Relaxed structures: amorphous SiO2/HfO2 with an oxide layer of 75% Ba and 25% Ac

Each slab has the added oxide between SiO2 below and HfO2 above. Learned potentials melted, quenched and relaxed it. DFT then relaxed only its middle, for up to 12 steps.

A slab (Ac2Ba6Hf24O105Si24), relaxed in r2SCAN:
161
Lattice="10.5 0 0 0 10.5 0 0 0 30" pbc="T T F"
O 7.376 3.233 5.119
O 6.539 0.26 5.527
Si 7.037 1.801 5.904
O 9.09 5.178 6.019
O 6.461 5.6 6.073
Si 7.638 4.477 6.16
O 8.537 1.467 6.432
O 4.227 7.091 6.533
O 10.352 9.984 6.489
O 5.668 2.308 6.644
O 6.605 8.215 6.592
O 0.634 2.072 6.712
O 10.481 7.232 6.747
Si 6.073 9.755 6.744
Si 5.798 6.813 6.902
O 4.453 9.65 6.881
Si 9.944 0.983 7.019
O 2.06 8.692 7.014
O 3.15 3.108 7.109
O 0.946 4.693 7.121
Si 10.15 5.696 7.145
Si 0.469 8.68 7.264
Si 3.575 8.362 7.351
Si 1.544 3.213 7.45
O 7.687 3.846 7.658
Si 4.573 2.698 7.77
O 6.627 10.364 8.159
O 5.784 6.479 8.509
O 9.738 0.863 8.619
O 9.519 5.755 8.638
O 4.537 1.378 8.726
O 5.279 3.87 8.685
O 0.088 8.867 8.847
O 3.736 7.984 8.94
O 1.504 2.949 9.038
Si 6.876 3.673 9.043
Si 5.978 0.838 9.291
O 6.983 2.115 9.546
Si 4.931 7.173 9.708
Si 10.3 10.275 9.661
Si 9.01 5.55 10.143
O 7.7 4.522 10.157
O 1.075 0.543 10.271
Si 1.585 2.093 10.463
O 6.014 8.122 10.465
O 5.507 0.321 10.73
O 8.414 6.951 10.676
O 4.333 6.163 10.823
O 9.264 9.86 10.79
O 3.111 1.843 10.978
O 10.327 5.211 10.996
Si 7.162 7.565 11.464
Si 4.051 0.601 11.577
O 0.73 2.856 11.607
O 3.33 9.69 11.758
Ba 1.863 7.503 12.013
Si 0.123 4.248 12.36
Si 4.84 5.86 12.435
O 6.43 6.473 12.427
Si 8.947 9.798 12.386
O 7.698 8.696 12.467
Ba 7.055 2.571 12.747
O 4.962 4.355 12.857
O 8.492 0.631 13.028
O 4.655 1.165 12.962
O 9.172 4.127 13.03
O 10.258 9.042 13.077
O 1.301 4.901 13.225
O 3.957 6.855 13.326
Ba 5.094 9.244 13.785
Ba 3.091 2.826 14.172
Ba 7.972 5.885 14.706
Si 10.398 8.707 14.695
O 10.006 7.189 14.955
O 1.43 8.856 15.162
O 7.001 8.851 15.519
O 9.524 9.84 15.459
O 7.315 1.004 15.662
O 3.998 10.222 15.892
O 1.492 1.304 16.032
O 7.877 3.63 15.977
Si 8.012 10.029 15.996
O 5.343 2.749 16.065
Ba 1.541 5.921 16.248
Si 6.874 2.397 16.418
Hf 2.243 10.042 16.595
O 2.804 3.533 16.711
O 0.071 3.89 16.982
Ac 5.489 9.303 17.579
O 8.03 9.947 17.597
Hf 1.276 2.438 17.668
O 3.051 8.375 17.68
Hf 4.382 3.164 17.89
Hf 8.799 3.851 17.867
O 7.138 2.454 18.026
O 5.202 4.953 18.128
O 8.935 5.872 18.186
O 4.787 1.156 18.409
O 1.807 0.463 18.499
O 9.829 2.223 18.821
O 1.919 5.878 18.864
O 2.528 3.177 19.193
O 5.214 7.299 19.309
Hf 2.863 7.526 19.455
Ac 9.125 9.99 19.691
O 6.295 9.91 19.838
O 8.334 4.163 19.942
O 1.285 8.688 19.905
O 5.155 3.28 20.049
Hf 5.453 5.22 20.068
Hf 8.921 6.188 20.136
Hf 5.6 1.36 20.204
O 8.108 8.02 20.22
Hf 1.876 4.637 20.474
Hf 2.128 10.397 20.477
Hf 9.31 2.656 20.765
O 3.828 8.825 20.757
O 3.682 5.821 20.909
Hf 5.847 8.338 20.869
O 0.345 0.749 21.03
O 7.588 1.332 20.976
O 0.266 6.036 20.969
O 6.993 6.105 21.046
O 3.843 0.924 21.055
O 0.505 3.402 21.099
O 2.096 4.687 22.667
O 5.59 4.687 22.666
O 9.093 4.692 22.661
O 2.091 9.938 22.664
O 5.599 9.939 22.662
O 9.09 9.94 22.664
O 9.094 1.968 22.848
O 2.092 1.963 22.864
O 5.596 1.963 22.857
O 2.096 7.212 22.859
O 5.593 7.215 22.855
O 9.093 7.215 22.857
Hf 0.341 0.85 23.148
Hf 7.346 0.847 23.146
Hf 3.843 0.85 23.147
Hf 0.343 6.101 23.147
Hf 7.342 6.099 23.146
Hf 3.844 6.098 23.151
Hf 5.595 3.432 24.248
Hf 9.093 3.434 24.243
Hf 2.094 8.684 24.247
Hf 5.595 8.684 24.247
Hf 9.092 8.684 24.248
Hf 2.093 3.436 24.251
O 0.342 4.728 24.618
O 3.843 4.726 24.625
O 7.342 4.725 24.617
O 0.338 9.977 24.619
O 3.844 9.977 24.616
O 7.343 9.976 24.622
O 0.338 2.286 24.674
O 3.845 2.285 24.674
O 7.348 2.283 24.671
O 0.343 7.536 24.673
O 3.845 7.536 24.675
O 7.342 7.534 24.674

A slab (Ac2Ba6Hf24O105Si24), relaxed in r2SCAN:
161
Lattice="10.5 0 0 0 10.5 0 0 0 30" pbc="T T F"
O 6.931 1.698 5.29
O 6.355 4.455 5.52
O 7.755 9.486 5.514
O 8.863 3.273 5.639
O 6.727 7.056 5.789
Si 7.271 3.165 5.934
O 9.401 7.14 5.877
Si 6.895 0.259 6.092
O 0.881 2.665 6.127
O 5.298 10.439 6.094
O 4.234 6.1 6.204
Si 8.002 7.991 6.176
Si 5.842 5.8 6.335
O 1.516 6.285 6.343
O 3.029 1.208 6.712
O 3.01 3.944 6.734
Si 10.006 3.238 6.776
Si 2.876 5.554 6.928
Si 10.464 6.344 6.883
Si 2.219 2.569 7.046
O 10.113 4.796 7.222
Si 4.367 0.51 7.297
O 7.133 3.147 7.547
O 7.339 0.576 7.651
O 8.03 8.326 7.761
O 6.109 5.636 7.922
O 9.803 2.257 8.095
O 5.075 1.674 8.2
O 10.271 7.116 8.307
O 4.183 9.731 8.26
Si 6.678 1.872 8.417
O 2.779 5.827 8.528
O 1.797 2.549 8.626
Si 8.895 7.682 8.966
Si 0.411 2.194 9.393
Si 6.511 5.674 9.455
O 7.917 6.466 9.57
Si 4.634 9.267 9.705
O 6.236 8.907 9.825
O 7.094 1.959 9.927
Si 3.238 6.479 9.977
O 3.619 8.065 9.992
O 4.901 5.952 10.131
O 8.905 8.671 10.242
O 0.842 0.898 10.325
O 10.306 3.27 10.453
O 6.579 4.413 10.467
O 4.468 0.076 10.599
Si 7.452 9.131 10.898
O 2.342 6.135 11.216
O 3.97 3.568 11.273
Si 5.111 4.603 11.251
O 7.719 0.098 11.478
Si 7.222 1.641 11.497
Si 1.284 0.683 11.956
Si 9.931 3.092 12.044
Si 4.465 0.653 12.086
O 5.758 1.687 12.248
O 8.358 2.568 12.158
O 7.038 8.257 12.185
O 2.911 1.054 12.348
O 0.944 9.732 12.505
O 0.414 1.913 12.626
O 5.29 5.414 12.609
Ba 0.165 7.198 12.556
O 10.19 4.4 12.919
O 4.93 9.88 13.046
Si 6.222 8.895 13.478
Ba 2.654 4.293 13.583
Si 5.722 5.904 14.097
O 5.474 7.591 14.121
O 7.263 5.638 14.37
O 7.182 9.646 14.475
O 1.531 6.836 14.799
Ba 2.958 9.138 14.897
O 1.522 0.848 15.046
O 4.628 5.322 15.094
O 9.61 7.665 15.181
Ac 9.745 0.006 15.395
O 8.564 2.07 15.404
Ac 9.163 4.283 15.352
Si 0.483 7.278 15.986
Ba 6.226 1.15 16.134
O 3.862 2.22 16.173
O 1.128 3.731 16.339
Ba 7.261 7.562 16.325
Hf 1.984 1.946 16.592
O 0.971 8.675 16.714
O 4.677 9.435 16.849
O 7.64 5.019 17.14
O 0.212 6.084 17.088
O 8.006 10.015 17.23
O 0.604 0.676 17.541
Ba 4.598 4.343 17.459
Hf 1.034 4.635 18.323
O 6.545 2.731 18.541
O 2.247 2.905 18.564
O 6.334 8.117 18.746
O 2.656 8.238 18.728
Hf 4.46 9.271 18.723
Hf 1.091 9.68 18.706
O 9.743 3.553 18.82
Hf 7.76 4.365 18.934
O 2.814 5.513 18.87
O 9.726 8.774 18.989
O 3.052 0.243 19.11
Hf 7.804 9.659 19.097
O 5.87 0.079 19.491
O 5.925 5.219 19.597
O 8.286 6.062 19.93
O 0.64 5.941 19.954
O 8.28 0.804 20.078
O 0.745 0.674 20.188
Hf 2.562 1.87 20.237
Hf 2.537 6.942 20.221
Hf 6.323 1.86 20.284
Hf 9.827 2.111 20.325
Hf 6.36 6.923 20.361
Hf 9.777 7.312 20.384
O 4.455 2.606 20.721
O 4.461 7.889 20.656
O 7.949 3.177 20.839
O 1.076 8.348 20.825
O 1.028 3.146 20.89
O 7.93 8.383 20.871
O 9.737 1.849 22.467
O 2.739 1.854 22.47
O 6.241 1.855 22.47
O 2.733 7.103 22.468
O 6.239 7.106 22.465
O 9.742 7.098 22.466
O 2.739 4.38 22.659
O 6.238 4.381 22.656
O 9.738 4.375 22.662
O 2.739 9.63 22.66
O 6.238 9.631 22.657
O 9.74 9.626 22.659
Hf 4.487 8.515 22.949
Hf 7.988 8.513 22.947
Hf 0.989 3.261 22.951
Hf 4.488 3.264 22.951
Hf 7.987 3.262 22.952
Hf 0.988 8.509 22.952
Hf 2.738 5.847 24.05
Hf 6.239 5.848 24.047
Hf 2.739 0.597 24.052
Hf 6.239 0.598 24.05
Hf 9.739 0.595 24.05
Hf 9.739 5.846 24.05
O 0.986 1.887 24.422
O 4.489 1.889 24.422
O 7.989 1.889 24.426
O 0.986 7.137 24.427
O 4.487 7.139 24.418
O 7.988 7.14 24.418
O 0.99 4.696 24.477
O 4.489 4.698 24.477
O 7.986 4.699 24.477
O 0.989 9.946 24.478
O 4.49 9.947 24.478
O 7.987 9.947 24.474

A slab (Ac2Ba6Hf24O105Si24), relaxed in r2SCAN:
161
Lattice="10.5 0 0 0 10.5 0 0 0 30" pbc="T T F"
O 0.493 5.216 5.385
O 2.573 7.153 5.573
O 10.473 7.84 5.828
O 10.097 2.412 5.989
Si 1.056 6.641 6.011
O 5.292 7.533 6.093
O 3.752 9.564 6.125
O 7.954 8.522 6.238
Si 0.107 3.94 6.377
Si 3.743 7.962 6.425
O 7.368 5.939 6.453
O 5.491 1.182 6.592
Si 6.806 7.455 6.709
O 10.063 10.273 6.715
Si 9.496 8.738 6.781
O 2.925 1.389 6.864
Si 4.159 0.345 7.017
O 8.011 1.134 7.125
Si 9.605 1.288 7.097
O 1.523 3.655 7.081
O 6.892 3.44 7.246
O 9.396 4.462 7.315
Si 6.64 1.864 7.523
Si 7.82 4.749 7.478
O 1.114 6.364 7.603
Si 2.595 2.684 7.755
O 3.295 7.754 7.99
O 3.906 3.559 8.074
O 6.683 7.696 8.32
O 9.544 8.254 8.342
O 5.128 5.672 8.542
O 10.08 1.79 8.591
O 4.412 10.347 8.554
Si 2.109 6.927 8.735
O 7.615 5.301 8.997
O 6.284 1.548 9.088
O 2.072 2.208 9.191
Si 4.027 4.717 9.195
Si 6.416 6.373 9.205
O 0.641 10.163 9.419
O 2.723 5.616 9.506
Si 0.787 1.264 9.634
Si 10.444 8.693 9.668
Si 5.135 0.632 9.835
O 1.335 7.794 9.798
O 4.717 4.146 10.524
O 3.911 1.261 10.702
O 6.015 6.511 10.802
O 9.682 8.35 10.985
O 5.949 10.263 10.952
O 1.161 1.367 11.241
Si 5.489 5.106 11.564
Si 2.74 1.535 11.836
O 8.521 0.102 11.883
O 6.857 4.467 12.005
Ba 8.968 6.167 11.993
Si 7.015 0.328 12.149
O 2.851 3.107 12.267
O 6.649 1.916 12.402
Ba 4.032 8.633 12.708
O 9.024 3.471 12.762
O 4.428 5.36 12.752
Si 7.475 3.226 12.928
O 2.887 0.506 13.046
Ba 10.339 9.627 13.248
Si 3.273 4.268 13.323
O 1.973 5.241 13.437
O 6.378 10.1 13.517
O 10.493 6.835 13.857
O 7.941 7.912 14.008
O 6.798 3.551 14.377
O 2.46 7.688 14.442
Ba 0.353 3.169 14.518
Si 1.437 6.456 14.468
Si 6.759 8.846 14.604
O 3.698 3.66 14.718
O 9.459 1.125 14.797
O 5.324 8.124 14.783
Ba 4.888 1.444 15.42
O 9.004 4.253 15.668
Si 7.473 3.845 15.874
O 1.239 5.783 15.94
Ba 4.292 6.088 16.01
Ac 9.134 6.747 16.005
O 10.096 9.13 16.033
O 7.215 9.561 16.042
Hf 9.012 0.202 16.401
O 6.786 5.252 16.427
O 7.085 2.368 16.517
Ac 1.51 9.088 17.685
O 2.756 0.75 17.867
O 10.451 0.753 17.905
O 2.81 7.038 17.969
O 5.448 0.385 18.136
O 2.692 3.841 18.1
O 0.045 7.06 18.112
O 7.915 7.387 18.123
O 7.933 0.355 18.212
O 0.189 3.829 18.217
O 5.435 7.365 18.194
O 5.417 3.87 18.289
O 7.93 3.911 18.345
Hf 1.466 5.536 18.456
Hf 6.685 9.114 18.522
Hf 1.512 2.201 18.578
Hf 6.776 2.174 18.608
Hf 6.744 5.599 18.6
Hf 4.048 0.394 19.636
O 3.032 9.143 19.64
Hf 4.042 3.876 19.747
Hf 4.016 7.355 19.682
Hf 9.348 7.403 19.73
Hf 9.375 0.352 19.754
Hf 9.359 3.892 19.758
O 8.147 9.118 19.934
O 2.914 2.122 20.035
O 8.233 2.096 20.018
O 2.897 5.592 19.98
O 8.216 5.685 20.014
O 0.172 9.165 20.027
O 5.49 9.14 20.147
O 0.252 2.058 20.191
O 5.447 2.095 20.178
O 0.252 5.591 20.177
O 5.442 5.632 20.183
O 4.326 0.369 21.845
O 9.577 0.366 21.841
O 4.326 3.873 21.848
O 9.578 3.868 21.837
O 4.325 7.369 21.848
O 9.575 7.367 21.838
O 1.606 0.366 22.045
O 6.856 0.365 22.032
O 1.607 3.864 22.041
O 6.856 3.865 22.033
O 1.606 7.367 22.043
O 6.853 7.363 22.039
Hf 0.493 2.115 22.327
Hf 5.741 2.115 22.323
Hf 0.494 5.615 22.323
Hf 5.739 5.613 22.331
Hf 0.492 9.115 22.326
Hf 5.741 9.115 22.325
Hf 3.08 0.365 23.433
Hf 8.327 0.363 23.423
Hf 3.079 3.865 23.434
Hf 8.329 3.863 23.422
Hf 3.079 7.366 23.435
Hf 8.33 7.362 23.424
O 4.376 2.119 23.799
O 7.183 2.113 23.846
O 9.624 2.118 23.797
O 4.376 5.616 23.809
O 9.625 5.613 23.794
O 4.378 9.118 23.804
O 7.184 9.116 23.847
O 9.625 9.112 23.797
O 1.934 2.116 23.858
O 1.933 5.616 23.854
O 7.184 5.611 23.852
O 1.935 9.116 23.858

A slab (Ac2Ba6Hf24O105Si24), relaxed in r2SCAN:
161
Lattice="10.5 0 0 0 10.5 0 0 0 30" pbc="T T F"
O 1.396 0.926 5.387
O 4.021 1.155 5.429
O 2.792 8.955 5.434
O 6.609 2.054 5.583
O 0.823 3.657 5.693
Si 2.76 0.124 5.848
O 9.337 1.757 5.835
O 4.261 6.503 5.884
O 4.731 3.863 5.957
Si 0.438 2.083 6.077
Si 5.057 2.26 6.115
O 1.676 6.366 6.282
Si 2.963 7.455 6.265
O 9.622 5.495 6.494
Si 7.914 2.068 6.588
Si 0.707 5.04 6.631
Si 5.08 5.308 6.682
O 6.716 5.609 6.695
O 8.079 3.522 7.292
Si 8.201 5.135 7.264
O 2.84 0.066 7.467
O 0.707 1.94 7.659
O 5.08 1.998 7.728
O 3.342 8.028 7.742
O 7.493 1.018 7.778
O 5.368 9.921 8.041
O 1.086 4.467 8.143
O 4.499 5.243 8.212
Si 3.788 9.513 8.235
Si 6.01 0.874 8.457
O 8.447 5.785 8.721
Si 0.792 3.009 8.862
O 9.87 2.876 9.62
O 1.958 2.41 9.816
Si 4.017 5.651 9.755
O 3.509 9.74 9.778
O 9.158 7.984 9.972
O 9.59 0.193 10.055
O 6.13 1.118 10.063
O 2.441 5.863 10.162
Si 8.928 6.349 10.158
O 4.722 7.016 10.314
O 10.373 5.656 10.477
O 1.026 8.953 10.45
Si 9.94 9.207 10.637
Si 9.664 1.688 10.689
O 4.494 4.46 10.74
Si 2.429 9.595 10.93
Si 1.275 5.413 11.235
O 7.876 6.068 11.308
O 8.282 2.021 11.442
Si 6.715 1.66 11.459
Si 1.938 2.238 11.463
O 2.203 0.467 11.708
O 0.293 1.848 11.843
O 1.586 3.925 11.777
Si 4.599 7.752 11.77
O 5.696 8.97 11.76
O 3.118 8.493 11.939
O 6.042 3.001 12.028
O 3.472 2.392 12.117
Si 4.507 3.628 12.113
O 9.586 9.335 12.235
O 1.147 6.306 12.628
O 6.628 0.647 12.726
O 4.878 6.897 13.084
Si 6.132 9.658 13.148
Ac 7.057 5.585 13.416
O 4.562 4.289 13.569
Si 9.072 8.783 13.665
O 9.721 4.7 13.838
O 9.312 7.169 13.776
O 7.427 8.87 13.808
Si 0.078 6.039 13.868
Ba 9.491 2.203 14.144
Ba 2.031 9.496 14.178
O 5.05 9.812 14.318
O 9.832 9.503 14.856
O 1.785 1.359 14.992
Ba 4.988 1.992 15.016
O 7.214 3.786 15.232
O 0.89 6.419 15.212
Ba 3.445 5.854 15.311
O 6.528 6.494 15.932
O 3.287 8.479 16.22
O 6.947 0.702 16.3
Ac 5.893 8.932 16.505
O 9.939 1.641 16.55
Ba 9.672 7.615 16.797
Hf 1.508 1.559 16.854
Hf 6.857 4.734 16.857
O 3.621 1.48 17.223
O 4.974 4.181 17.307
O 2.001 3.455 17.409
Hf 8.347 1.109 17.564
O 8.171 9.494 18.012
O 7.579 3.018 18.099
O 8.259 5.614 18.115
Hf 2.852 8.611 18.072
O 1.439 10.32 18.088
Hf 3.756 3.034 18.423
O 4.025 6.95 18.405
O 1.094 7.624 18.517
O 4.468 9.718 18.536
Ba 0.411 4.455 19.029
O 10.36 1.921 19.123
O 7.845 0.955 19.625
O 5.302 2.107 19.691
O 6.869 7.621 19.781
O 2.658 1.655 19.885
O 3.129 4.395 19.928
Hf 0.934 0.61 19.953
Hf 7.287 2.801 20.006
Hf 7.806 9.416 19.963
Hf 4.31 0.394 20.115
Hf 4.179 6.004 20.11
Hf 7.886 5.962 20.057
O 9.635 6.816 20.325
O 8.875 4.106 20.548
O 6.115 4.711 20.502
Hf 0.839 7.764 20.472
O 2.378 9.566 20.609
O 9.833 9.564 20.591
O 2.554 6.899 20.736
O 5.982 9.901 20.751
O 0.749 0.555 22.289
O 4.259 0.555 22.291
O 7.748 0.556 22.292
O 0.753 5.807 22.289
O 4.257 5.804 22.291
O 7.751 5.806 22.291
O 0.753 3.276 22.479
O 4.255 3.274 22.48
O 7.757 3.276 22.482
O 0.749 8.527 22.493
O 4.253 8.526 22.49
O 7.747 8.525 22.491
Hf 2.505 4.39 22.767
Hf 6.005 4.392 22.767
Hf 9.504 4.39 22.769
Hf 2.501 9.638 22.774
Hf 6 9.643 22.779
Hf 9.497 9.639 22.776
Hf 0.751 1.803 23.873
Hf 4.253 1.803 23.874
Hf 7.753 1.804 23.876
Hf 0.75 7.049 23.879
Hf 7.747 7.05 23.88
Hf 4.251 7.05 23.879
O 2.501 0.504 24.246
O 9.498 0.504 24.248
O 2.501 5.75 24.245
O 6.002 5.753 24.249
O 9.501 5.752 24.247
O 6.001 0.507 24.255
O 2.502 2.946 24.292
O 9.506 2.948 24.298
O 6.004 2.95 24.294
O 2.501 8.193 24.302
O 5.998 8.197 24.308
O 9.497 8.194 24.303

A slab (Ac2Ba6Hf24O105Si24), relaxed in r2SCAN:
161
Lattice="10.5 0 0 0 10.5 0 0 0 30" pbc="T T F"
O 1.267 0.123 5.338
O 0.49 7.967 5.442
O 6.557 0.323 5.532
O 2.345 2.781 5.51
O 3.813 0.568 5.65
O 9.202 10.196 5.579
O 9.549 5.747 5.83
O 5.148 8.707 5.939
Si 0.176 9.542 5.91
Si 2.338 1.19 5.967
O 1.743 5.409 5.995
O 7.135 4.186 6.156
O 4.388 4.452 6.223
Si 0.481 6.482 6.228
Si 5.132 10.328 6.195
O 7.004 6.656 6.251
Si 2.765 4.144 6.365
Si 8.097 5.47 6.531
Si 7.849 10.387 6.463
Si 6.256 7.944 6.87
Si 5.749 4.013 7.046
O 7.51 8.94 7.134
O 0.181 9.492 7.524
O 1.971 1.234 7.551
O 5.652 2.505 7.6
O 7.8 0.941 7.724
O 5.297 0.058 7.821
O 0.517 6.892 7.802
O 2.685 3.723 7.935
O 8.501 5.274 8.107
O 5.387 7.601 8.2
Si 6.307 1.23 8.372
O 5.978 4.854 8.437
Si 0.326 8.301 8.592
Si 2.272 2.344 8.68
Si 7.304 5.192 9.239
O 9.364 7.894 9.226
O 0.847 2.719 9.442
O 3.308 1.706 9.779
Si 5.968 7.779 9.758
O 6.622 1.688 9.851
O 1.206 8.733 9.878
O 7.063 6.557 9.999
O 7.069 9.033 9.995
O 7.673 4.104 10.359
Si 8.616 8.737 10.404
O 4.763 7.701 10.728
O 9.62 9.967 10.68
Si 0.18 2.401 10.933
Si 7.516 2.571 10.858
Ba 10.485 5.757 10.87
O 9.05 2.101 10.965
Si 0.85 9.899 11.122
Si 3.574 0.832 11.16
O 2.638 10.03 11.345
O 0.864 1.031 11.374
O 5.12 0.302 11.464
O 8.709 7.813 11.751
O 0.502 3.578 11.935
O 6.681 2.379 12.245
O 3.764 1.916 12.444
O 0.555 9.303 12.616
Si 5.378 1.419 12.698
Ba 3.613 7.769 12.761
O 1.104 6.773 13.023
O 9.051 5.542 13.06
Si 8.507 7.01 13.167
O 6.951 7.176 13.534
Si 0.582 8.116 13.729
Ba 8.578 0.23 13.772
O 5.718 0.907 14.146
O 9.454 7.976 14.207
Ba 0.453 4.367 14.492
O 5.106 5.593 14.512
Si 6.014 6.906 14.839
O 5.028 8.226 14.91
O 1.522 8.668 14.9
Ba 2.671 0.915 15.006
O 3.837 3.186 15.137
O 10.424 1.227 15.281
Si 4.042 4.726 15.507
O 2.668 5.567 15.542
O 7.467 9.596 15.787
O 6.874 7.015 16.193
O 9.833 6.575 16.696
Hf 5.657 8.975 16.711
Ba 5.985 2.288 16.815
Hf 8.611 8.314 16.821
O 10.216 3.524 16.895
O 4.921 4.725 16.916
O 4.439 0.043 17.025
Ac 1.788 7.394 16.989
Hf 10.213 1.378 17.221
O 4.365 7.644 17.498
O 9.897 9.648 17.459
O 8.354 1.79 17.943
O 1.581 1.405 18.008
Hf 9.775 5.043 18.086
O 7.186 8.726 18.249
Hf 4.621 5.929 18.474
O 2.043 9.143 18.536
O 7.902 5.206 18.555
O 2.741 5.602 18.651
Hf 3.393 10.494 18.875
O 0.217 6.579 19.202
O 3.619 2.022 19.291
O 6.227 1.846 19.494
O 0.336 3.944 19.587
O 10.192 1.194 19.83
O 4.918 9.751 19.838
Hf 8.23 1.821 19.918
O 5.336 4.469 19.874
O 5.712 6.975 19.859
Hf 1.479 2.191 19.964
Hf 6.587 8.846 20.224
Ac 0.316 9.09 20.185
Hf 7.115 5.534 20.33
Hf 1.59 5.553 20.301
Hf 4.908 2.689 20.578
O 2.261 0.338 20.698
O 7.851 10.495 20.749
O 7.892 3.659 20.837
O 8.007 7.315 20.837
O 2.67 3.737 20.87
O 2.299 7.279 20.893
O 1.222 1.998 22.447
O 6.465 5.498 22.438
O 6.468 8.993 22.446
O 6.468 2.004 22.453
O 1.213 5.502 22.451
O 1.215 8.992 22.453
O 3.746 1.996 22.646
O 8.995 2 22.641
O 3.74 5.498 22.639
O 8.993 5.5 22.65
O 3.743 8.996 22.641
O 8.994 9.001 22.654
Hf 2.631 0.246 22.932
Hf 7.882 0.25 22.936
Hf 2.63 3.747 22.93
Hf 7.879 3.751 22.931
Hf 2.625 7.247 22.935
Hf 7.881 7.249 22.931
Hf 5.214 1.998 24.035
Hf 10.465 2 24.03
Hf 5.216 5.497 24.022
Hf 10.464 5.499 24.038
Hf 5.214 8.995 24.028
Hf 10.466 8.999 24.04
O 1.259 0.249 24.403
O 6.507 0.247 24.404
O 1.259 3.751 24.403
O 6.508 3.754 24.403
O 1.258 7.25 24.413
O 6.507 7.244 24.399
O 4.068 0.245 24.459
O 9.319 0.256 24.464
O 4.068 3.749 24.456
O 9.317 3.748 24.46
O 4.067 7.247 24.455
O 9.316 7.25 24.465

A slab (Ac2Ba6Hf24O105Si24), relaxed in r2SCAN:
161
Lattice="10.5 0 0 0 10.5 0 0 0 30" pbc="T T F"
O 7.506 3.908 5.277
O 5.923 6.235 5.467
O 10.264 2.8 5.555
Si 6.281 4.722 6.039
Si 8.931 3.667 6.064
O 4.933 3.802 6.111
O 3.517 6.931 6.096
O 5.306 8.948 6.109
O 1.143 0.468 6.185
O 2.437 2.69 6.191
Si 5.055 7.336 6.333
O 4.754 1.205 6.403
O 9.44 5.187 6.373
Si 0.943 2.064 6.47
O 1.452 8.335 6.591
Si 3.985 2.627 6.74
O 1.377 5.684 6.916
Si 2.263 7.018 7.099
Si 4.836 10.209 7.068
Si 1.723 9.815 7.17
O 8.547 2.899 7.446
O 6.855 5.044 7.528
O 3.308 9.922 7.495
Si 10.419 5.594 7.595
O 5.298 7.05 7.92
O 0.447 2.175 8.04
O 3.798 2.827 8.344
O 10.167 6.987 8.371
O 5.816 10.239 8.373
Si 6.586 6.3 8.512
Si 9.658 3 8.625
O 7.691 7.498 8.577
O 1.031 9.946 8.592
O 2.628 7.058 8.68
O 10.247 4.505 8.777
Si 9.087 7.452 9.44
Si 6.088 0.362 9.824
Si 3.983 2.482 9.904
O 5.539 1.886 9.973
O 9.137 2.571 10.077
O 6.404 5.824 10.069
O 9.734 8.778 10.108
Si 0.726 9.432 10.073
O 7.651 0.031 10.193
Si 2.277 6.958 10.259
O 2.974 1.335 10.411
O 8.825 6.407 10.624
O 0.956 6.134 10.681
O 1.921 8.492 10.652
O 3.983 3.746 10.909
O 3.517 6.341 11.092
O 0.698 0.07 11.19
O 5.585 10.084 11.203
Si 7.352 6.425 11.32
O 0.911 2.477 11.464
Si 9.858 2.815 11.541
O 7.108 8.036 11.501
Si 7.187 9.623 11.508
Si 1.847 1.174 11.626
O 9.858 4.356 11.968
Si 3.48 4.957 11.985
Si 0.567 5.455 12.155
Ba 6.382 3.327 12.273
O 1.971 4.643 12.42
O 8.895 2.034 12.565
O 7.244 5.587 12.627
O 7.881 10.139 12.847
O 2.454 0.887 13.037
O 4.528 4.949 13.185
O 0.11 6.435 13.298
Ba 0.046 8.879 13.684
Si 8.318 1.003 13.754
Ba 4.59 9.956 13.79
O 6.922 1.673 14.194
O 3.806 7.795 14.601
O 9.462 0.633 14.77
O 2.414 5.265 14.966
Ba 8.407 5.434 15.13
Hf 4.322 6.026 15.131
O 8.399 8.138 15.192
Ba 2.047 2.6 15.608
O 3.844 0.834 15.771
O 6.215 6.785 15.785
O 1.186 8.264 15.906
Si 7.06 8.175 16.119
O 6.073 9.484 16.083
O 4.406 4.017 16.297
Hf 1.473 6.361 16.274
O 10.481 4.978 16.543
Ac 5.867 1.872 16.585
O 7.322 3.78 17.008
O 3.435 6.48 17.007
Ba 9.888 9.702 17.133
Ac 3.51 9.238 17.157
O 7.697 8.274 17.665
O 1.655 0.425 18.033
O 1.925 3.882 18.14
Hf 3.804 4.632 18.073
O 1.206 6.46 18.346
O 8.144 0.532 18.429
O 5.267 0.432 18.523
Hf 0.112 4.676 18.553
O 5.592 5.514 18.645
O 8.784 5.816 18.588
Hf 7.328 4.408 18.838
O 5.062 8.317 18.846
O 4.565 2.986 18.874
Hf 6.715 9.55 18.929
O 9.354 3.215 19.164
O 2.462 8.822 19.606
Hf 1.701 0.122 19.91
O 6.937 2.825 20.042
O 10.315 8.295 19.977
Hf 5.192 1.642 20.143
Hf 8.614 1.58 20.073
Hf 5.381 6.86 20.118
Hf 8.797 7.064 20.192
Hf 1.575 7.163 20.157
O 3.442 6.051 20.395
O 7.121 8.186 20.351
O 10.348 0.579 20.591
O 0.015 5.671 20.58
O 6.878 0.364 20.656
O 3.461 0.684 20.663
O 7.072 5.668 20.663
O 1.701 1.693 22.288
O 5.202 1.697 22.288
O 8.702 1.692 22.289
O 1.7 6.941 22.272
O 5.198 6.945 22.271
O 8.704 6.941 22.275
O 1.701 4.411 22.473
O 5.203 4.416 22.475
O 8.705 4.411 22.471
O 1.7 9.666 22.479
O 5.203 9.67 22.483
O 8.701 9.666 22.479
Hf 3.451 0.28 22.77
Hf 6.953 0.281 22.772
Hf 10.451 0.28 22.771
Hf 3.451 5.527 22.753
Hf 6.955 5.527 22.752
Hf 10.453 5.528 22.754
Hf 1.702 2.943 23.87
Hf 5.203 2.945 23.87
Hf 8.704 2.945 23.869
Hf 1.7 8.187 23.861
Hf 5.201 8.188 23.861
Hf 8.701 8.189 23.862
O 3.453 1.646 24.246
O 6.953 1.648 24.247
O 10.455 1.646 24.247
O 3.45 6.89 24.229
O 6.95 6.893 24.225
O 10.454 6.892 24.231
O 3.451 4.088 24.286
O 6.955 4.09 24.285
O 10.452 4.09 24.288
O 3.449 9.332 24.29
O 6.952 9.334 24.294
O 10.449 9.333 24.292
